Relaxed crystal structures

Rb2LiGdCl6 (Fm-3m), relaxed in r2SCAN+rVV10:
{"group": "Fm-3m", "cell": {"a": 10.304}, "sites": [["Rb", "8c", 0.25, 0.25, 0.25], ["Li", "4a", 0, 0, 0], ["Gd", "4b", 0.5, 0.5, 0.5], ["Cl", "24e", 0.244, 0, 0]]}

Cs2LiLaCl6 (Fm-3m), relaxed in r2SCAN+rVV10:
{"group": "Fm-3m", "cell": {"a": 10.617}, "sites": [["Cs", "8c", 0.25, 0.25, 0.25], ["Li", "4a", 0, 0, 0], ["La", "4b", 0.5, 0.5, 0.5], ["Cl", "24e", 0.2401, 0, 0]]}

Cs2LiInCl6 (Fm-3m), relaxed in r2SCAN+rVV10:
{"group": "Fm-3m", "cell": {"a": 10.232}, "sites": [["Cs", "8c", 0.25, 0.25, 0.25], ["Li", "4a", 0, 0, 0], ["In", "4b", 0.5, 0.5, 0.5], ["Cl", "24e", 0.2531, 0, 0]]}

K2LiAlCl6 (Fm-3m), relaxed in r2SCAN+rVV10:
{"group": "Fm-3m", "cell": {"a": 9.668}, "sites": [["K", "8c", 0.25, 0.25, 0.25], ["Li", "4a", 0, 0, 0], ["Al", "4b", 0.5, 0.5, 0.5], ["Cl", "24e", 0.26, 0, 0]]}

Cs2LiAlCl6 (Fm-3m), relaxed in r2SCAN+rVV10:
{"group": "Fm-3m", "cell": {"a": 9.991}, "sites": [["Cs", "8c", 0.25, 0.25, 0.25], ["Li", "4a", 0, 0, 0], ["Al", "4b", 0.5, 0.5, 0.5], ["Cl", "24e", 0.2649, 0, 0]]}

Cs2LiAlCl6 (Fm-3m), relaxed in r2SCAN:
{"group": "Fm-3m", "cell": {"a": 10.1}, "sites": [["Cs", "8c", 0.25, 0.25, 0.25], ["Li", "4a", 0, 0, 0], ["Al", "4b", 0.5, 0.5, 0.5], ["Cl", "24e", 0.2668, 0, 0]]}

Rb2LiAlCl6 (Fm-3m), relaxed in r2SCAN+rVV10:
{"group": "Fm-3m", "cell": {"a": 9.781}, "sites": [["Rb", "8c", 0.25, 0.25, 0.25], ["Li", "4a", 0, 0, 0], ["Al", "4b", 0.5, 0.5, 0.5], ["Cl", "24e", 0.2616, 0, 0]]}

Cs2LiCrCl6 (Fm-3m), relaxed in r2SCAN+rVV10:
{"group": "Fm-3m", "cell": {"a": 10.007}, "sites": [["Cs", "8c", 0.25, 0.25, 0.25], ["Li", "4a", 0, 0, 0], ["Cr", "4b", 0.5, 0.5, 0.5], ["Cl", "24e", 0.2629, 0, 0]]}

Cs2LiSbCl6 (Fm-3m), relaxed in r2SCAN+rVV10:
{"group": "Fm-3m", "cell": {"a": 10.414}, "sites": [["Cs", "8c", 0.25, 0.25, 0.25], ["Li", "4a", 0, 0, 0], ["Sb", "4b", 0.5, 0.5, 0.5], ["Cl", "24e", 0.2461, 0, 0]]}

Cs2LiVCl6 (Fm-3m), relaxed in r2SCAN+rVV10:
{"group": "Fm-3m", "cell": {"a": 10.04}, "sites": [["Cs", "8c", 0.25, 0.25, 0.25], ["Li", "4a", 0, 0, 0], ["V", "4b", 0.5, 0.5, 0.5], ["Cl", "24e", 0.2609, 0, 0]]}

Cs2LiAlBr6 (Fm-3m), relaxed in r2SCAN:
{"group": "Fm-3m", "cell": {"a": 10.697}, "sites": [["Cs", "8c", 0.25, 0.25, 0.25], ["Li", "4a", 0, 0, 0], ["Al", "4b", 0.5, 0.5, 0.5], ["Br", "24e", 0.2636, 0, 0]]}

Cs2LiFeCl6 (Fm-3m), relaxed in r2SCAN+rVV10:
{"group": "Fm-3m", "cell": {"a": 10.04}, "sites": [["Cs", "8c", 0.25, 0.25, 0.25], ["Li", "4a", 0, 0, 0], ["Fe", "4b", 0.5, 0.5, 0.5], ["Cl", "24e", 0.2607, 0, 0]]}
